Relaxed surfaces of CuLiO2 (C2/m)

Miller indices refer to the conventional cell with roughly a = 5.7 Å, b = 2.7 Å, c = 5.6 Å, beta = 120.7°. A slab's termination, or an adsorbate's site, needn't be the most stable one. Unless it was free, the lattice is the bulk crystal's, which may come from another functional.

A (10-1) slab (6 Cu, 6 Li and 12 O atoms), relaxed in r2SCAN:
24
Lattice="2.6929 0 0 0 5.5272 0 0 0 27.3998" pbc="T T F"
O 0 2.967 7.21
Cu 1.346 4.182 7.398
Li 1.346 1.431 7.617
O 0 5.391 7.669
O 1.346 1.563 9.634
Cu 0 2.76 9.954
Li 0 5.515 9.972
O 1.346 3.944 10.306
O 0 0.166 12.088
Cu 1.346 1.345 12.453
Li 1.346 4.112 12.457
O 0 2.524 12.819
O 1.346 4.293 14.581
Li 0 2.705 14.943
Cu 0 5.471 14.947
O 1.346 1.124 15.312
O 0 2.873 17.094
Li 1.346 1.302 17.428
Cu 1.346 4.057 17.445
O 0 5.254 17.765
O 1.346 1.426 19.73
Li 0 5.386 19.783
Cu 0 2.635 20.002
O 1.346 3.85 20.19

A (100) slab (6 Cu, 6 Li and 12 O atoms), relaxed in r2SCAN:
24
Lattice="2.6929 0 0 0 5.6981 0 0 0 27.948" pbc="T T F"
O 0 5.299 7.251
Cu 1.346 4.255 7.853
Li 0 1.295 8.157
O 0 3.208 8.544
O 1.346 0.97 9.629
Li 1.346 2.88 10.28
Cu 0 0.002 10.392
O 1.346 4.742 11.159
O 0 2.457 11.939
Cu 1.346 1.538 12.756
Li 0 4.357 12.786
O 0 0.613 13.575
O 1.346 3.951 14.373
Li 1.346 0.208 15.162
Cu 0 3.026 15.192
O 1.346 2.107 16.009
O 0 5.52 16.789
Cu 1.346 4.563 17.556
Li 0 1.685 17.668
O 0 3.595 18.319
O 1.346 1.357 19.404
Li 1.346 3.269 19.791
Cu 0 0.309 20.095
O 1.346 4.964 20.697

A (110) slab (14 Cu, 14 Li and 28 O atoms), relaxed in r2SCAN:
56
Lattice="5.6981 0 0 -2.6551 5.5454 0 0 0 30.6182" pbc="T T F"
Cu 2.481 5.192 7.683
O 4.763 1.455 7.752
O 0.715 4.687 7.799
Li 2.788 1.022 7.997
Li -1.053 3.553 8.133
O 2.696 3.439 8.279
O 1.035 0.176 8.419
Cu 0.06 1.453 9.286
Cu 1.432 4.187 9.418
O -0.919 2.747 10.129
O 0.473 5.443 10.321
Li -1.411 4.764 10.571
Li 2.882 1.991 10.741
O 0.936 1.317 10.891
O 2.36 3.989 10.994
Cu -0.013 2.64 11.723
Cu 1.478 5.37 11.82
O -0.956 3.979 12.546
O 3.261 1.237 12.58
Li 1.319 0.507 12.963
Li 2.829 3.286 13.008
O 0.879 2.529 13.327
O 2.444 5.324 13.372
Cu 4.185 1.16 14.15
Cu -0.024 3.908 14.113
O 3.273 2.54 14.928
O -0.916 5.3 14.891
Li 1.328 1.797 15.306
Li 2.848 4.584 15.313
O 5.093 1.081 15.727
O 0.904 3.841 15.691
Cu 4.2 2.473 16.505
Cu -0.008 5.22 16.468
O 1.733 1.057 17.246
O 3.298 3.851 17.291
Li 1.348 3.095 17.611
Li 5.513 0.328 17.655
O 0.916 5.144 18.038
O -0.566 2.402 18.072
Cu 2.699 1.011 18.798
Cu -1.509 3.741 18.895
O 1.816 2.392 19.624
O 3.24 5.064 19.727
Li 1.295 4.389 19.877
Li -0.11 1.617 20.047
O 3.704 0.938 20.297
O -0.602 3.634 20.489
Cu 2.745 2.193 21.2
Cu -1.581 4.928 21.332
O 0.099 0.66 22.2
O 1.481 2.942 22.339
Li -0.469 2.828 22.485
Li 1.389 5.359 22.621
O 3.462 1.694 22.819
Cu 1.696 1.189 22.935
O -0.586 4.926 22.867

A (221) slab (20 Cu, 20 Li and 40 O atoms), relaxed in r2SCAN:
80
Lattice="6.3254 0 0 -1.1733 10.8777 0 0 0 24.9506" pbc="T T F"
Li 1.96 8.085 7.313
O 3.772 9.111 7.326
Li 5.147 7.743 7.427
O 0.196 9.056 7.352
Cu 5.171 10.359 7.492
O 1.686 6.082 7.673
O 4.944 5.923 7.765
Cu 0.296 5.029 8.142
Cu 3.313 5.258 8.11
O 1.372 0.406 8.278
O 5.066 0.473 8.329
Li 4.29 2.264 8.54
O 2.64 3.416 8.541
O 5.842 3.413 8.583
Li 1.117 2.238 8.655
Cu 3.448 9.726 9.024
Cu 0.417 9.657 9.076
O 3.24 8.053 9.68
O 0.228 7.995 9.764
Li 5.041 6.606 9.88
Li 1.785 6.691 9.895
O 3.435 5.314 10.013
O 0.318 5.26 10.06
Cu 2.511 3.787 10.314
Cu 5.653 3.771 10.365
Li 6.238 0.755 10.734
O 1.614 2.221 10.679
O 4.74 2.226 10.724
O 0.308 10.238 10.812
O 3.354 10.271 10.771
Li 3.08 0.785 10.912
Cu -0.293 8.6 11.39
Cu 2.811 8.618 11.357
O 2.247 6.972 11.922
O 5.414 6.965 11.918
Li 0.683 5.581 12.036
Li 3.82 5.616 12.009
O 2.239 4.16 12.099
O 5.367 4.171 12.133
Cu 1.304 2.626 12.452
Cu 4.442 2.634 12.498
O 0.378 1.089 12.817
O 3.506 1.099 12.852
Li 0.752 10.521 12.942
Li 3.889 10.557 12.915
O -0.841 9.173 13.032
O 2.325 9.166 13.029
Cu 1.761 7.519 13.593
Cu 4.866 7.537 13.56
Li 2.666 4.475 14.038
O 4.264 5.899 14.138
O 1.006 3.034 14.227
Li 5.833 4.505 14.217
O 1.218 5.866 14.179
O 4.132 3.038 14.271
Cu 0.093 1.489 14.586
Cu 3.235 1.473 14.637
O 5.427 -0.001 14.89
O 1.137 10.823 14.938
Li 2.787 9.447 15.056
Li -0.469 9.532 15.071
O 4.345 8.142 15.187
O 1.332 8.084 15.27
Cu 1.124 6.411 15.926
Cu 4.155 6.481 15.875
Li 4.629 3.021 16.296
O -0.096 1.847 16.368
O 3.105 1.844 16.409
Li 1.456 2.996 16.411
O 0.68 4.786 16.622
O 4.374 4.854 16.672
Cu 2.433 0.002 16.84
Cu 5.45 0.231 16.809
O -0.372 10.214 17.186
O 2.887 10.055 17.278
Cu -0.598 5.779 17.458
Li -0.575 8.395 17.524
O 0.8 7.026 17.624
O 4.377 7.082 17.599
Li 2.613 8.052 17.638

A (11-2) slab (14 Cu, 14 Li and 28 O atoms), relaxed in r2SCAN:
56
Lattice="6.1482 0 0 -1.3286 6.1843 0 0 0 27.834" pbc="T T F"
O 1.63 1.463 7.153
O 0.76 5.098 7.226
Cu -0.703 6.178 7.482
Li 3.386 0.666 7.919
Li 3.119 3.968 8.238
O 5.616 1.202 8.297
O 4.829 4.71 8.43
Cu 1.079 1.953 8.782
Cu 0.428 4.822 8.973
O 2.817 2.358 9.262
O 2.145 5.308 9.37
Li 4.819 1.977 9.997
Li 4.182 5.252 10.182
O 0.661 2.273 10.546
O 0.045 5.206 10.741
Cu 2.33 2.919 10.937
Cu 1.681 5.962 11.008
O 4.667 0.502 11.301
O 3.993 3.576 11.304
Li -0.13 3.559 11.912
Li 0.567 0.512 11.957
O 2.56 0.487 12.62
O 1.893 3.536 12.603
Cu 4.213 1.201 12.934
Cu 3.53 4.264 12.941
O -0.295 1.925 13.268
O -0.987 5.006 13.278
Li 1.733 1.907 13.93
Li 1.039 4.983 13.904
O 3.759 1.883 14.556
O 3.067 4.965 14.566
Cu 5.391 2.625 14.893
Cu 4.708 5.688 14.9
O 1.541 0.218 15.214
O 0.879 3.353 15.231
Li 3.534 0.193 15.877
Li 2.902 3.331 15.922
O 5.582 0.203 16.533
O 4.927 3.314 16.53
Cu 1.091 0.927 16.826
Cu 0.442 3.971 16.897
O 2.727 1.683 17.093
O 2.111 4.616 17.288
Li 4.738 1.637 17.652
Li 4.101 4.912 17.837
O 0.627 1.581 18.464
O -0.044 4.532 18.572
Cu 2.344 2.067 18.861
Cu 1.694 4.937 19.052
O 4.091 2.179 19.404
O 3.304 5.688 19.537
Li -0.347 2.922 19.596
Li 0.715 0.039 19.916
Cu 3.476 0.711 20.352
O 2.012 1.792 20.608
O 1.142 5.426 20.681

A (20-3) slab (14 Cu, 14 Li and 28 O atoms), relaxed in r2SCAN:
56
Lattice="5.3857 0 0 1.3464 7.3593 0 0 0 27.2769" pbc="T T F"
Li 4.044 0.832 7.315
O 2.722 2.194 7.324
O 5.354 2.205 7.308
Cu 1.345 3.182 7.968
Cu 4.038 3.252 7.963
O 2.671 4.21 8.708
O 5.406 4.227 8.686
O 5.385 7.251 9.043
Li 1.354 5.607 9.166
Li 4.03 5.616 9.173
O 2.693 7.168 9.227
Cu 2.688 0.888 9.817
Cu 5.39 0.885 9.819
O 4.04 1.894 10.535
O 1.346 1.856 10.594
Li 2.696 3.476 10.808
Li 5.383 3.476 10.811
O 1.342 5.084 11.092
O 4.044 5.084 11.087
Cu 2.693 6.089 11.803
Cu 5.386 6.082 11.817
O 1.346 7.082 12.53
O 4.04 7.084 12.527
Li 1.347 1.322 12.676
Li 4.039 1.329 12.667
O 2.694 2.933 12.886
O 5.385 2.931 12.889
Cu 1.347 3.916 13.638
Cu 4.039 3.916 13.639
O 2.692 4.899 14.391
O 5.387 4.901 14.388
Li 1.347 6.503 14.609
Li 4.038 6.51 14.601
O 1.346 0.748 14.75
O 4.04 0.75 14.747
Cu 2.693 1.743 15.474
Cu 5.386 1.75 15.46
O 1.342 2.748 16.19
O 4.044 2.748 16.185
Li 2.69 4.356 16.469
Li 5.388 4.356 16.465
O 1.346 5.938 16.742
O 4.04 5.977 16.683
Cu 2.698 6.944 17.46
Cu 5.381 6.947 17.458
O 2.692 0.664 18.05
Li 1.356 2.216 18.104
Li 4.031 2.225 18.111
O 5.386 0.581 18.234
O 2.715 3.622 18.569
O 5.366 3.605 18.591
Cu 1.347 4.58 19.314
Cu 4.041 4.65 19.309
O 2.664 5.638 19.953
O 5.417 5.628 19.969
Li 1.342 7 19.962

A (511) slab (13 Cu, 13 Li and 26 O atoms), relaxed in r2SCAN:
52
Lattice="6.3024 0 0 -1.5009 7.1595 0 0 0 25.056" pbc="T T F"
O 0.428 1.12 7.22
Li 5.143 0.007 7.713
Cu 1.932 0.253 7.691
O 5.555 3.502 7.991
O 1.839 6.472 8.021
Cu 0.731 2.534 8.34
Li 4.038 2.509 8.661
O 2.268 1.635 8.777
O 4.455 5.83 8.823
Cu -0.391 4.818 9.185
Li 2.613 5.075 9.24
O 1.078 3.821 9.595
O 4.846 0.987 9.663
Li 3.118 0.036 10.077
Cu 4.78 7.104 10.091
O 3.719 3.276 10.456
O -0.071 6.088 10.494
Li 1.954 2.345 10.899
Cu 5.156 2.253 10.938
O 2.569 5.609 11.237
O 0.298 1.221 11.368
Li 0.81 4.617 11.684
Cu 3.999 4.568 11.711
O 2.925 0.751 12.063
O 5.433 3.542 12.202
Li -0.301 6.873 12.528
Cu 2.851 6.873 12.528
O 1.769 3.044 12.854
O 4.277 5.835 12.993
Cu 3.203 2.018 13.345
Li 0.09 1.969 13.372
O 0.602 5.365 13.688
O 4.633 0.977 13.819
Cu 2.046 4.332 14.118
Li 5.248 4.24 14.156
O 0.971 0.498 14.562
O 3.483 3.31 14.6
Cu 0.921 6.641 14.965
Li 4.084 6.55 14.979
O 2.356 5.598 15.393
O -0.178 2.765 15.461
Li 4.589 1.511 15.816
Cu 1.291 1.768 15.871
O 2.747 0.755 16.233
O 4.934 4.951 16.279
Li 3.164 4.076 16.395
Cu 0.169 4.052 16.716
O 5.363 0.113 17.035
O 1.647 3.083 17.065
Li 2.059 6.579 17.343
Cu -1.032 6.333 17.365
O 0.472 5.465 17.836
